Relaxed structures from a DFT study of C at the coincidence interface of Ir(111) with N-terminated TiN(111)

They can include metastable forms and reference structures, such as a clean host or a free molecule. Learned potentials proposed many of the starting structures, and made any amorphous part.

A slab (CIr93N52Ti39), relaxed in r2SCAN with the first 42 atoms held:
185
Lattice="10.8748 0 0 -5.4374 9.4178 0 0 0 32.82" pbc="T T F"
Ti 7.55 0.943 12.436
Ti 2.505 2.425 12.401
Ti 5.468 3.04 12.425
Ti 3.389 5.272 12.439
Ti 1.255 7.512 12.445
Ti 4.16 8.182 12.442
Ti -3.866 8.955 12.449
Ti 4.538 0.226 12.466
Ti -0.409 1.743 12.467
Ti 8.428 3.881 12.514
Ti 0.479 4.67 12.451
Ti 6.262 5.952 12.511
Ti -1.74 6.808 12.533
N 2.851 0.74 13.329
N 0.884 2.955 13.33
N 3.794 3.553 13.324
N 10.812 0.065 13.394
N 5.825 1.366 13.387
N 6.695 4.219 13.409
N -1.159 5.136 13.415
N 1.765 5.807 13.392
N 4.616 6.474 13.442
N -3.465 7.292 13.416
N -0.461 7.974 13.44
N 8.801 2.199 13.454
N 2.506 8.688 13.609
Ir -0.15 0.739 15.307
Ir 2.589 0.84 15.314
Ir 7.947 0.832 15.347
Ir 5.299 0.951 15.302
Ir -1.645 3.09 15.284
Ir 1.109 3.146 15.314
Ir 3.842 3.274 15.309
Ir 6.533 3.368 15.304
Ir -0.319 5.431 15.304
Ir 2.393 5.567 15.305
Ir 5.172 5.687 15.282
Ir -4.112 7.881 15.308
Ir -1.414 7.909 15.284
Ir 1.184 7.924 15.351
Ir 3.858 7.929 15.352
Ir -2.922 5.562 15.462
C 0.733 6.971 5.953
N 1.52 6.039 6.19
N -0.163 7.8 6.176
N 0.021 0.012 6.478
N 2.961 0.685 6.483
N 5.878 1.428 6.512
N 8.783 2.192 6.49
N 0.853 2.925 6.489
N 3.736 3.633 6.489
N 6.677 4.357 6.495
N 4.587 6.544 6.517
N -3.316 7.257 6.502
N 2.539 8.717 6.546
N -1.257 5.085 6.603
Ti 1.277 1.21 7.23
Ti 4.195 1.927 7.241
Ti 9.239 0.522 7.267
Ti 7.116 2.685 7.262
Ti -0.846 3.355 7.276
Ti 2.106 4.03 7.308
Ti 5.007 4.843 7.259
Ti -2.972 5.551 7.288
Ti 5.879 7.762 7.256
Ti -2.162 8.465 7.337
Ti 3.05 7.103 7.404
Ti 0.944 9.281 7.399
Ti -0.162 6.133 7.685
N 4.616 0.21 8.723
N 7.533 0.965 8.745
N 2.51 2.435 8.702
N 3.319 5.33 8.719
N 4.197 8.212 8.74
N -3.738 8.928 8.706
N -0.42 1.702 8.752
N 5.437 3.145 8.761
N 8.347 3.855 8.798
N 0.42 4.578 8.772
N 6.288 6.027 8.781
N -1.692 6.773 8.784
N 1.245 7.48 8.774
Ti 10.856 0.005 9.899
Ti 2.931 0.752 9.876
Ti 5.837 1.42 9.922
Ti 8.73 2.146 9.921
Ti 0.792 2.941 9.886
Ti 3.792 3.647 9.878
Ti 6.697 4.327 9.922
Ti 1.737 5.836 9.948
Ti 4.638 6.53 9.94
Ti -3.307 7.226 9.93
Ti -1.266 5.073 9.995
Ti -0.379 7.981 9.978
Ti 2.504 8.676 9.967
N 9.208 0.484 11.132
N 1.248 1.211 11.068
N 4.175 1.923 11.073
N 7.117 2.636 11.127
N -0.841 3.369 11.134
N 2.107 4.106 11.077
N 5.03 4.822 11.109
N 0.013 6.29 11.146
N 2.949 7.007 11.149
N 5.842 7.742 11.121
N -2.103 8.46 11.111
N -2.944 5.549 11.18
N 0.841 9.18 11.153
Ir 1.196 0.067 17.503
Ir 3.902 0.079 17.518
Ir 6.592 0.082 17.527
Ir 9.326 0.064 17.527
Ir -0.204 2.394 17.505
Ir 2.516 2.421 17.494
Ir 7.92 2.41 17.497
Ir 5.213 2.455 17.503
Ir -1.57 4.728 17.542
Ir 1.135 4.746 17.504
Ir 3.848 4.79 17.509
Ir 6.553 4.806 17.537
Ir -2.876 7.149 17.546
Ir -0.175 7.114 17.514
Ir 2.507 7.117 17.531
Ir 5.239 7.162 17.499
Ir 1.157 1.637 19.725
Ir 3.873 1.646 19.742
Ir 6.592 1.645 19.716
Ir 9.309 1.633 19.723
Ir -0.21 3.986 19.728
Ir 2.51 3.987 19.735
Ir 5.235 3.996 19.744
Ir 7.949 3.989 19.731
Ir -1.568 6.343 19.748
Ir 1.158 6.338 19.734
Ir 6.588 6.345 19.732
Ir 3.872 6.35 19.733
Ir -2.92 8.693 19.741
Ir -0.188 8.707 19.742
Ir 2.519 8.698 19.721
Ir 5.239 8.7 19.714
Ir -4.277 7.92 21.948
Ir -0.209 0.852 21.95
Ir 2.512 0.86 21.963
Ir 5.243 0.851 21.958
Ir 7.955 0.852 21.954
Ir -1.569 3.202 21.957
Ir 1.163 3.204 21.955
Ir 3.874 3.2 21.972
Ir 6.58 3.211 21.953
Ir -0.2 5.549 21.963
Ir -2.922 5.56 21.962
Ir 2.514 5.568 21.967
Ir 5.236 5.562 21.971
Ir -1.564 7.91 21.977
Ir 1.165 7.919 21.963
Ir 3.878 7.908 21.953
Ir 1.133 0.065 24.147
Ir 3.891 0.069 24.146
Ir 1.175 4.784 24.148
Ir -2.926 7.13 24.139
Ir -0.191 7.14 24.143
Ir 6.608 0.077 24.16
Ir 9.312 0.072 24.176
Ir -0.237 2.404 24.189
Ir 2.531 2.43 24.16
Ir 7.952 2.42 24.179
Ir 5.228 2.465 24.197
Ir -1.579 4.757 24.153
Ir 3.88 4.781 24.199
Ir 6.541 4.772 24.197
Ir 2.55 7.107 24.193
Ir 5.206 7.092 24.191
Ir 1.175 1.6 26.3
Ir 3.845 1.604 26.306
Ir 6.618 1.667 26.286
Ir 2.385 3.916 26.294
Ir -0.227 4.027 26.299
Ir 7.924 3.958 26.29
Ir -1.55 6.345 26.325
Ir 1.113 6.336 26.303
Ir 6.707 6.416 26.292
Ir -2.915 8.711 26.328
Ir -0.168 8.719 26.328
Ir 2.555 8.705 26.285
Ir 5.191 8.694 26.289

A slab (CIr93N52Ti39), relaxed in r2SCAN with the first 42 atoms held:
185
Lattice="10.8748 0 0 -5.4374 9.4178 0 0 0 32.82" pbc="T T F"
Ti 7.55 0.943 12.436
Ti 2.505 2.425 12.401
Ti 5.468 3.04 12.425
Ti 3.389 5.272 12.439
Ti 1.255 7.512 12.445
Ti 4.16 8.182 12.442
Ti -3.866 8.955 12.449
Ti 4.538 0.226 12.466
Ti -0.409 1.743 12.467
Ti 8.428 3.881 12.514
Ti 0.479 4.67 12.451
Ti 6.262 5.952 12.511
Ti -1.74 6.808 12.533
N 2.851 0.74 13.329
N 0.884 2.955 13.33
N 3.794 3.553 13.324
N 10.812 0.065 13.394
N 5.825 1.366 13.387
N 6.695 4.219 13.409
N -1.159 5.136 13.415
N 1.765 5.807 13.392
N 4.616 6.474 13.442
N -3.465 7.292 13.416
N -0.461 7.974 13.44
N 8.801 2.199 13.454
N 2.506 8.688 13.609
Ir -0.15 0.739 15.307
Ir 2.589 0.84 15.314
Ir 7.947 0.832 15.347
Ir 5.299 0.951 15.302
Ir -1.645 3.09 15.284
Ir 1.109 3.146 15.314
Ir 3.842 3.274 15.309
Ir 6.533 3.368 15.304
Ir -0.319 5.431 15.304
Ir 2.393 5.567 15.305
Ir 5.172 5.687 15.282
Ir -4.112 7.881 15.308
Ir -1.414 7.909 15.284
Ir 1.184 7.924 15.351
Ir 3.858 7.929 15.352
Ir -2.922 5.562 15.462
N 2.924 0.715 6.504
N 5.857 1.442 6.509
N 8.78 2.174 6.516
N 0.831 2.898 6.504
N 3.767 3.619 6.501
N 6.696 4.344 6.516
N -1.259 5.071 6.519
N 1.671 5.795 6.51
N 4.605 6.517 6.514
N -3.348 7.238 6.519
N -0.422 7.961 6.517
N 2.508 8.69 6.511
N 5.434 9.413 6.511
Ti 1.253 1.207 7.239
Ti 4.179 1.926 7.234
Ti 2.092 4.101 7.236
Ti 5.02 4.828 7.249
Ti 2.931 7 7.25
Ti 9.197 0.482 7.252
Ti 7.103 2.654 7.256
Ti -0.842 3.379 7.256
Ti -2.929 5.551 7.268
Ti 0 6.269 7.261
Ti 5.859 7.729 7.259
Ti -2.092 8.445 7.256
Ti 0.834 9.167 7.251
N 4.594 0.233 8.787
N 7.529 0.961 8.792
N -0.42 1.693 8.786
N 2.508 2.411 8.778
N 5.444 3.137 8.788
N 8.366 3.868 8.808
N 0.41 4.591 8.793
N 3.35 5.306 8.782
N 6.28 6.03 8.807
N -1.681 6.755 8.812
N 1.252 7.483 8.794
N 4.181 8.206 8.792
N -3.767 8.923 8.794
Ti 10.839 0.026 9.909
Ti 2.919 0.706 9.874
Ti 5.848 1.399 9.901
Ti 8.75 2.166 9.927
Ti 0.819 2.911 9.877
Ti 3.781 3.62 9.865
Ti 6.695 4.333 9.919
Ti -1.254 5.076 9.928
Ti 1.711 5.805 9.905
Ti 4.616 6.544 9.922
Ti -3.357 7.244 9.927
Ti -0.402 7.938 9.931
Ti 2.51 8.685 9.913
N 9.193 0.479 11.139
N 1.239 1.211 11.084
N 4.182 1.914 11.078
N 7.115 2.634 11.123
N -0.84 3.384 11.118
N 2.102 4.109 11.08
N 5.026 4.822 11.108
N 0.012 6.288 11.129
N 2.931 7.006 11.136
N 5.836 7.729 11.127
N -2.101 8.446 11.119
N 0.84 9.166 11.138
N -2.93 5.551 11.16
Ir 1.192 0.066 17.504
Ir 3.896 0.08 17.52
Ir 6.586 0.08 17.523
Ir 9.322 0.063 17.527
Ir -0.205 2.393 17.505
Ir 2.513 2.42 17.495
Ir 7.916 2.408 17.499
Ir 5.21 2.457 17.503
Ir -1.572 4.725 17.542
Ir 1.133 4.743 17.503
Ir 3.847 4.789 17.513
Ir 6.55 4.804 17.538
Ir -2.879 7.147 17.547
Ir -0.176 7.11 17.517
Ir 2.507 7.114 17.533
Ir 5.236 7.161 17.5
Ir 1.153 1.635 19.728
Ir 3.868 1.641 19.739
Ir 6.588 1.641 19.715
Ir 9.306 1.631 19.723
Ir -0.211 3.983 19.73
Ir 2.507 3.985 19.742
Ir 5.232 3.992 19.749
Ir 7.947 3.984 19.732
Ir -1.568 6.34 19.747
Ir 1.152 6.336 19.73
Ir 3.867 6.348 19.738
Ir 6.588 6.344 19.735
Ir -2.921 8.694 19.739
Ir -0.194 8.704 19.739
Ir 2.514 8.697 19.72
Ir 5.235 8.7 19.714
Ir -0.212 0.853 21.95
Ir 5.232 5.561 21.943
Ir -4.274 7.917 21.945
Ir 5.235 0.845 21.95
Ir 7.951 0.849 21.95
Ir 2.504 0.86 21.968
Ir -1.57 3.198 21.957
Ir 1.164 3.204 21.961
Ir 3.871 3.202 21.977
Ir 6.571 3.207 21.96
Ir -0.202 5.541 21.967
Ir -2.921 5.564 21.958
Ir 2.514 5.564 21.972
Ir -1.566 7.908 21.978
Ir 1.155 7.915 21.954
Ir 3.871 7.902 21.96
Ir -0.198 7.132 24.149
Ir 1.121 0.051 24.155
Ir 3.882 0.067 24.152
Ir 6.597 0.07 24.155
Ir 9.296 0.084 24.188
Ir -0.237 2.403 24.19
Ir 2.528 2.43 24.174
Ir 5.223 2.415 24.185
Ir 7.955 2.397 24.193
Ir 6.591 4.723 24.172
Ir -1.594 4.752 24.16
Ir 1.173 4.78 24.162
Ir -2.913 7.136 24.151
Ir 2.505 7.125 24.18
Ir 5.191 7.158 24.167
Ir 3.867 4.776 24.309
C 5.21 5.548 25.486
Ir 1.173 1.592 26.313
Ir 3.848 1.602 26.316
Ir 6.622 1.647 26.298
Ir 2.362 3.901 26.331
Ir 7.977 3.896 26.317
Ir -0.235 4.028 26.312
Ir -1.555 6.328 26.33
Ir 1.113 6.338 26.314
Ir -2.93 8.712 26.331
Ir -0.182 8.71 26.337
Ir 2.54 8.714 26.297
Ir 5.166 8.771 26.316
Ir 6.702 6.41 26.373

A slab (CIr93N52Ti39), relaxed in r2SCAN with the first 42 atoms held:
185
Lattice="10.8748 0 0 -5.4374 9.4178 0 0 0 32.82" pbc="T T F"
Ti 7.55 0.943 12.436
Ti 2.505 2.425 12.401
Ti 5.468 3.04 12.425
Ti 3.389 5.272 12.439
Ti 1.255 7.512 12.445
Ti 4.16 8.182 12.442
Ti -3.866 8.955 12.449
Ti 4.538 0.226 12.466
Ti -0.409 1.743 12.467
Ti 8.428 3.881 12.514
Ti 0.479 4.67 12.451
Ti 6.262 5.952 12.511
Ti -1.74 6.808 12.533
N 2.851 0.74 13.329
N 0.884 2.955 13.33
N 3.794 3.553 13.324
N 10.812 0.065 13.394
N 5.825 1.366 13.387
N 6.695 4.219 13.409
N -1.159 5.136 13.415
N 1.765 5.807 13.392
N 4.616 6.474 13.442
N -3.465 7.292 13.416
N -0.461 7.974 13.44
N 8.801 2.199 13.454
N 2.506 8.688 13.609
Ir -0.15 0.739 15.307
Ir 2.589 0.84 15.314
Ir 7.947 0.832 15.347
Ir 5.299 0.951 15.302
Ir -1.645 3.09 15.284
Ir 1.109 3.146 15.314
Ir 3.842 3.274 15.309
Ir 6.533 3.368 15.304
Ir -0.319 5.431 15.304
Ir 2.393 5.567 15.305
Ir 5.172 5.687 15.282
Ir -4.112 7.881 15.308
Ir -1.414 7.909 15.284
Ir 1.184 7.924 15.351
Ir 3.858 7.929 15.352
Ir -2.922 5.562 15.462
C 3.342 5.303 6.217
N 3.674 3.965 6.403
N 2.017 5.688 6.401
N 4.33 6.255 6.394
N 2.945 0.754 6.47
N 5.808 1.492 6.477
N 8.776 2.18 6.484
N 0.818 2.876 6.537
N 6.722 4.36 6.549
N -1.199 5.095 6.49
N -3.37 7.247 6.492
N -0.399 7.941 6.482
N 2.49 8.715 6.536
N 5.422 9.362 6.484
Ti 1.242 1.15 7.243
Ti 4.154 1.98 7.212
Ti -2.079 8.455 7.236
Ti 9.205 0.515 7.265
Ti 7.116 2.644 7.272
Ti -0.875 3.373 7.276
Ti -2.866 5.582 7.273
Ti 0.028 6.277 7.26
Ti 5.883 7.733 7.303
Ti 0.788 9.217 7.255
Ti 1.936 3.965 7.507
Ti 5.216 4.797 7.518
Ti 2.887 7.2 7.501
N 4.597 0.242 8.71
N 2.519 2.411 8.726
N 5.425 3.14 8.735
N 0.425 4.606 8.742
N -1.665 6.755 8.727
N 1.252 7.472 8.738
N 4.185 8.195 8.741
N -3.781 8.922 8.7
N 7.516 0.987 8.761
N -0.438 1.673 8.76
N 8.394 3.869 8.78
N 6.275 6.048 8.751
N 3.356 5.31 8.894
Ti 10.801 -0.001 9.909
Ti 2.882 0.7 9.854
Ti 5.843 1.443 9.89
Ti 8.749 2.164 9.932
Ti 0.804 2.879 9.923
Ti 3.781 3.639 9.931
Ti -1.208 5.061 9.919
Ti -3.338 7.202 9.918
Ti -0.386 7.971 9.912
Ti 6.733 4.342 9.963
Ti 1.727 5.807 9.966
Ti 4.6 6.523 9.982
Ti 2.499 8.707 9.951
N 9.193 0.49 11.149
N 1.241 1.196 11.083
N 4.175 1.906 11.068
N 7.121 2.628 11.13
N -0.847 3.38 11.127
N 2.093 4.094 11.097
N 5.04 4.817 11.128
N 0.011 6.295 11.121
N 5.848 7.731 11.12
N -2.096 8.446 11.095
N 0.825 9.175 11.137
N -2.914 5.561 11.166
N 2.932 7.019 11.158
Ir 1.196 0.069 17.503
Ir 3.901 0.081 17.518
Ir 6.591 0.084 17.527
Ir 9.327 0.066 17.527
Ir -0.204 2.395 17.505
Ir 2.516 2.423 17.495
Ir 7.92 2.412 17.496
Ir 5.213 2.457 17.502
Ir -1.571 4.73 17.541
Ir 1.134 4.748 17.504
Ir 3.848 4.793 17.509
Ir 6.552 4.808 17.538
Ir -0.175 7.116 17.513
Ir 2.507 7.12 17.531
Ir -2.876 7.151 17.546
Ir 5.238 7.164 17.499
Ir 1.156 1.64 19.725
Ir 3.872 1.649 19.742
Ir 6.591 1.649 19.716
Ir 9.309 1.636 19.723
Ir -0.21 3.99 19.728
Ir 2.51 3.991 19.735
Ir 5.235 4 19.744
Ir 7.948 3.992 19.731
Ir -1.568 6.346 19.749
Ir 1.158 6.341 19.734
Ir 6.588 6.348 19.732
Ir 3.871 6.354 19.734
Ir -2.92 8.696 19.741
Ir -0.189 8.711 19.742
Ir 2.519 8.701 19.721
Ir 5.238 8.703 19.714
Ir -4.278 7.925 21.948
Ir -0.21 0.857 21.95
Ir 2.512 0.865 21.963
Ir 5.242 0.856 21.958
Ir 7.955 0.856 21.954
Ir -1.57 3.207 21.957
Ir 1.162 3.209 21.956
Ir 3.874 3.204 21.971
Ir 6.58 3.215 21.953
Ir -2.923 5.564 21.962
Ir -0.201 5.553 21.962
Ir 2.513 5.573 21.967
Ir 5.235 5.567 21.972
Ir -1.564 7.915 21.977
Ir 1.164 7.924 21.963
Ir 3.878 7.912 21.953
Ir 1.132 0.07 24.147
Ir 3.89 0.074 24.146
Ir 1.174 4.789 24.148
Ir -2.927 7.135 24.139
Ir -0.192 7.145 24.143
Ir 6.607 0.082 24.161
Ir 9.312 0.077 24.175
Ir -0.238 2.409 24.189
Ir 2.53 2.436 24.16
Ir 7.951 2.425 24.179
Ir 5.228 2.47 24.197
Ir -1.58 4.763 24.153
Ir 3.879 4.786 24.199
Ir 6.54 4.777 24.197
Ir 2.55 7.112 24.193
Ir 5.206 7.097 24.191
Ir 1.174 1.606 26.3
Ir 3.844 1.61 26.306
Ir 6.617 1.673 26.286
Ir 2.385 3.921 26.294
Ir -0.228 4.033 26.299
Ir 7.923 3.963 26.29
Ir 1.112 6.342 26.303
Ir -1.55 6.35 26.325
Ir 6.706 6.421 26.292
Ir -2.916 8.716 26.328
Ir -0.169 8.725 26.328
Ir 2.554 8.711 26.286
Ir 5.19 8.699 26.289

A slab (CIr92N52Ti39), relaxed in r2SCAN with the first 42 atoms held:
184
Lattice="10.8748 0 0 -5.4374 9.4178 0 0 0 32.82" pbc="T T F"
Ti 7.55 0.943 12.436
Ti 2.505 2.425 12.401
Ti 5.468 3.04 12.425
Ti 3.389 5.272 12.439
Ti 1.255 7.512 12.445
Ti 4.16 8.182 12.442
Ti -3.866 8.955 12.449
Ti 4.538 0.226 12.466
Ti -0.409 1.743 12.467
Ti 8.428 3.881 12.514
Ti 0.479 4.67 12.451
Ti 6.262 5.952 12.511
Ti -1.74 6.808 12.533
N 2.851 0.74 13.329
N 0.884 2.955 13.33
N 3.794 3.553 13.324
N 10.812 0.065 13.394
N 5.825 1.366 13.387
N 6.695 4.219 13.409
N -1.159 5.136 13.415
N 1.765 5.807 13.392
N 4.616 6.474 13.442
N -3.465 7.292 13.416
N -0.461 7.974 13.44
N 8.801 2.199 13.454
N 2.506 8.688 13.609
Ir -0.15 0.739 15.307
Ir 2.589 0.84 15.314
Ir 7.947 0.832 15.347
Ir 5.299 0.951 15.302
Ir -1.645 3.09 15.284
Ir 1.109 3.146 15.314
Ir 3.842 3.274 15.309
Ir 6.533 3.368 15.304
Ir -0.319 5.431 15.304
Ir 2.393 5.567 15.305
Ir 5.172 5.687 15.282
Ir -4.112 7.881 15.308
Ir -1.414 7.909 15.284
Ir 1.184 7.924 15.351
Ir 3.858 7.929 15.352
Ir -2.922 5.562 15.462
N 2.924 0.715 6.504
N 5.856 1.442 6.509
N 8.78 2.174 6.516
N 0.831 2.898 6.504
N 3.767 3.619 6.501
N 6.695 4.344 6.516
N -1.259 5.071 6.519
N 1.671 5.795 6.51
N 4.604 6.517 6.514
N -3.348 7.237 6.519
N -0.423 7.96 6.517
N 2.508 8.69 6.512
N 5.434 9.413 6.511
Ti 1.252 1.207 7.239
Ti 4.179 1.926 7.234
Ti 2.092 4.101 7.236
Ti 5.02 4.828 7.249
Ti 2.931 7 7.25
Ti 9.197 0.482 7.252
Ti 7.103 2.653 7.256
Ti -0.842 3.379 7.256
Ti -2.929 5.551 7.268
Ti 0 6.269 7.261
Ti 5.858 7.729 7.259
Ti -2.092 8.445 7.256
Ti 0.833 9.167 7.252
N 4.594 0.233 8.787
N 7.529 0.961 8.792
N -0.42 1.693 8.787
N 2.508 2.41 8.778
N 5.444 3.137 8.788
N 8.366 3.868 8.808
N 0.41 4.591 8.793
N 3.349 5.306 8.782
N 6.28 6.029 8.807
N -1.682 6.755 8.812
N 1.251 7.483 8.793
N 4.181 8.205 8.791
N -3.767 8.923 8.794
Ti 10.839 0.026 9.909
Ti 2.919 0.706 9.874
Ti 5.849 1.399 9.902
Ti 8.75 2.167 9.927
Ti 0.818 2.911 9.878
Ti 3.781 3.62 9.864
Ti 6.694 4.334 9.918
Ti -1.254 5.076 9.927
Ti 1.711 5.804 9.904
Ti 4.616 6.545 9.922
Ti -3.357 7.245 9.926
Ti -0.402 7.939 9.931
Ti 2.51 8.686 9.914
N 9.194 0.479 11.139
N 1.239 1.211 11.084
N 4.181 1.914 11.078
N 7.115 2.635 11.124
N -0.839 3.385 11.118
N 2.102 4.109 11.08
N 5.026 4.821 11.108
N 0.012 6.288 11.13
N 2.931 7.006 11.136
N 5.836 7.729 11.127
N -2.102 8.445 11.119
N 0.84 9.166 11.138
N -2.93 5.551 11.159
Ir 1.195 0.067 17.499
Ir 3.899 0.079 17.524
Ir 6.585 0.079 17.542
Ir 9.324 0.065 17.525
Ir -0.207 2.392 17.502
Ir 2.513 2.424 17.497
Ir 7.914 2.406 17.497
Ir 5.211 2.458 17.508
Ir -1.572 4.726 17.541
Ir 1.133 4.745 17.502
Ir 3.848 4.793 17.505
Ir 6.548 4.806 17.536
Ir -2.875 7.149 17.544
Ir -0.174 7.115 17.513
Ir 2.506 7.117 17.533
Ir 5.238 7.163 17.5
Ir 1.15 1.639 19.721
Ir 3.863 1.649 19.743
Ir 9.302 1.63 19.716
Ir 6.581 1.651 19.729
Ir -0.212 3.987 19.723
Ir 2.511 3.991 19.736
Ir 7.944 3.987 19.722
Ir -1.573 6.336 19.744
Ir 1.161 6.338 19.733
Ir 3.878 6.351 19.736
Ir 6.59 6.35 19.734
Ir -2.928 8.694 19.741
Ir 2.519 8.691 19.722
Ir 5.236 8.701 19.713
Ir 5.233 4.006 19.75
Ir -0.201 8.699 19.755
Ir -0.218 0.847 21.949
Ir 7.947 0.844 21.947
Ir -1.567 3.201 21.943
Ir 1.168 3.211 21.947
Ir 6.579 3.202 21.948
Ir -4.28 7.92 21.947
Ir 2.511 0.863 21.96
Ir 5.231 0.853 21.96
Ir 3.877 3.212 21.968
Ir -0.194 5.547 21.951
Ir -2.927 5.557 21.965
Ir 2.533 5.573 21.966
Ir 5.247 5.577 21.993
Ir -1.558 7.912 21.959
Ir 1.17 7.908 21.973
Ir 3.884 7.907 21.966
Ir 1.133 0.091 24.116
Ir 3.865 0.06 24.139
Ir 6.575 0.064 24.139
Ir 7.943 2.404 24.146
Ir 1.193 4.794 24.137
Ir -2.925 7.105 24.136
Ir -0.206 7.133 24.125
Ir 9.278 0.095 24.156
Ir -0.226 2.419 24.155
Ir 2.538 2.438 24.173
Ir 5.224 2.466 24.2
Ir -1.59 4.756 24.163
Ir 3.911 4.792 24.206
Ir 6.588 4.753 24.183
Ir 2.581 7.11 24.209
Ir 5.286 7.06 24.401
C 6.178 7.702 26.047
Ir 3.82 1.586 26.302
Ir 1.157 1.71 26.32
Ir 6.607 1.658 26.281
Ir 8.042 3.791 26.268
Ir -0.205 4.023 26.295
Ir 2.434 3.971 26.283
Ir -1.511 6.321 26.286
Ir 1.094 6.353 26.297
Ir -2.974 8.617 26.331
Ir -0.243 8.697 26.316
Ir 2.453 8.742 26.278
Ir 5.013 9.123 26.413

A slab (CIr92N52Ti39), relaxed in r2SCAN with the first 42 atoms held:
184
Lattice="10.8748 0 0 -5.4374 9.4178 0 0 0 32.82" pbc="T T F"
Ti 7.55 0.943 12.436
Ti 2.505 2.425 12.401
Ti 5.468 3.04 12.425
Ti 3.389 5.272 12.439
Ti 1.255 7.512 12.445
Ti 4.16 8.182 12.442
Ti -3.866 8.955 12.449
Ti 4.538 0.226 12.466
Ti -0.409 1.743 12.467
Ti 8.428 3.881 12.514
Ti 0.479 4.67 12.451
Ti 6.262 5.952 12.511
Ti -1.74 6.808 12.533
N 2.851 0.74 13.329
N 0.884 2.955 13.33
N 3.794 3.553 13.324
N 10.812 0.065 13.394
N 5.825 1.366 13.387
N 6.695 4.219 13.409
N -1.159 5.136 13.415
N 1.765 5.807 13.392
N 4.616 6.474 13.442
N -3.465 7.292 13.416
N -0.461 7.974 13.44
N 8.801 2.199 13.454
N 2.506 8.688 13.609
Ir -0.15 0.739 15.307
Ir 2.589 0.84 15.314
Ir 7.947 0.832 15.347
Ir 5.299 0.951 15.302
Ir -1.645 3.09 15.284
Ir 1.109 3.146 15.314
Ir 3.842 3.274 15.309
Ir 6.533 3.368 15.304
Ir -0.319 5.431 15.304
Ir 2.393 5.567 15.305
Ir 5.172 5.687 15.282
Ir -4.112 7.881 15.308
Ir -1.414 7.909 15.284
Ir 1.184 7.924 15.351
Ir 3.858 7.929 15.352
Ir -2.922 5.562 15.462
N 2.924 0.715 6.504
N 5.857 1.442 6.509
N 8.78 2.173 6.516
N 0.831 2.898 6.505
N 3.767 3.619 6.501
N 6.696 4.344 6.516
N -1.259 5.071 6.519
N 1.671 5.795 6.51
N 4.605 6.517 6.514
N -3.348 7.238 6.519
N -0.422 7.96 6.517
N 2.508 8.69 6.512
N 5.434 9.413 6.512
Ti 1.253 1.207 7.239
Ti 4.18 1.926 7.235
Ti 2.092 4.101 7.236
Ti 5.02 4.828 7.249
Ti 2.931 7 7.25
Ti 9.198 0.482 7.252
Ti 7.103 2.653 7.256
Ti -0.842 3.379 7.256
Ti -2.929 5.551 7.268
Ti 0 6.269 7.261
Ti 5.859 7.729 7.259
Ti -2.092 8.445 7.256
Ti 0.834 9.167 7.252
N 4.594 0.233 8.787
N 7.529 0.961 8.792
N -0.42 1.693 8.787
N 2.508 2.41 8.778
N 5.444 3.137 8.788
N 8.366 3.868 8.808
N 0.41 4.591 8.793
N 3.35 5.306 8.783
N 6.28 6.029 8.807
N -1.682 6.755 8.812
N 1.252 7.483 8.793
N 4.181 8.205 8.792
N -3.767 8.923 8.794
Ti 10.839 0.026 9.909
Ti 2.919 0.706 9.874
Ti 5.849 1.399 9.902
Ti 8.75 2.167 9.926
Ti 0.819 2.911 9.878
Ti 3.782 3.62 9.864
Ti 6.694 4.334 9.918
Ti -1.253 5.077 9.928
Ti 1.712 5.805 9.904
Ti 4.616 6.545 9.922
Ti -3.357 7.245 9.926
Ti -0.401 7.939 9.932
Ti 2.511 8.686 9.914
N 9.194 0.479 11.139
N 1.239 1.211 11.084
N 4.182 1.914 11.078
N 7.115 2.635 11.124
N -0.839 3.385 11.118
N 2.102 4.108 11.08
N 5.026 4.821 11.108
N 0.012 6.287 11.13
N 2.932 7.006 11.136
N 5.836 7.729 11.127
N -2.101 8.445 11.119
N 0.84 9.166 11.138
N -2.929 5.551 11.16
Ir 1.198 0.067 17.503
Ir 3.903 0.08 17.518
Ir 6.586 0.08 17.541
Ir 9.324 0.068 17.531
Ir -0.207 2.392 17.505
Ir 2.516 2.421 17.493
Ir 7.921 2.405 17.502
Ir 5.214 2.453 17.504
Ir -1.569 4.729 17.541
Ir 1.135 4.746 17.501
Ir 3.85 4.792 17.504
Ir 6.553 4.807 17.535
Ir -2.873 7.149 17.546
Ir -0.174 7.116 17.515
Ir 2.506 7.12 17.533
Ir 5.241 7.165 17.495
Ir 1.165 1.638 19.719
Ir 3.873 1.649 19.742
Ir 9.307 1.632 19.723
Ir 6.582 1.654 19.726
Ir -0.204 3.994 19.723
Ir 2.514 3.989 19.729
Ir 5.237 4.003 19.741
Ir 7.948 3.998 19.725
Ir 1.161 6.338 19.733
Ir 6.594 6.349 19.735
Ir 3.88 6.35 19.729
Ir -2.921 8.691 19.744
Ir 2.521 8.687 19.731
Ir 5.248 8.696 19.707
Ir -1.569 6.343 19.753
Ir -0.2 8.701 19.759
Ir -0.215 0.858 21.923
Ir 7.956 0.853 21.929
Ir -1.568 3.196 21.929
Ir 1.169 3.208 21.946
Ir 6.585 3.206 21.947
Ir 3.876 7.915 21.947
Ir 2.512 0.858 21.965
Ir 5.237 0.855 21.976
Ir 3.88 3.207 21.966
Ir -2.92 5.564 21.978
Ir -0.203 5.551 21.965
Ir 2.522 5.571 21.959
Ir 5.244 5.569 21.976
Ir -4.274 7.923 21.964
Ir -1.558 7.914 21.982
Ir 1.164 7.915 21.98
Ir 6.591 0.067 24.15
Ir 9.301 0.086 24.142
Ir -0.224 2.413 24.141
Ir 2.547 2.43 24.145
Ir 7.957 2.402 24.146
Ir 1.183 4.797 24.132
Ir 1.126 0.05 24.153
Ir 3.872 0.049 24.159
Ir 5.241 2.478 24.201
Ir -1.596 4.761 24.16
Ir 3.918 4.803 24.186
Ir 6.578 4.796 24.195
Ir -2.946 7.12 24.206
Ir -0.218 7.135 24.158
Ir 2.567 7.111 24.194
Ir 5.245 7.114 24.186
Ir 1.182 1.657 26.275
Ir 3.871 1.685 26.292
Ir 6.598 1.663 26.27
Ir 8.048 3.809 26.266
Ir 2.444 3.948 26.272
Ir -0.172 4.005 26.275
Ir 1.201 6.317 26.288
Ir 2.542 8.688 26.268
Ir 5.122 8.881 26.267
Ir -1.563 6.192 26.409
Ir -0.111 8.749 26.45
Ir -3.068 8.767 26.41
C -1.628 7.884 27.301
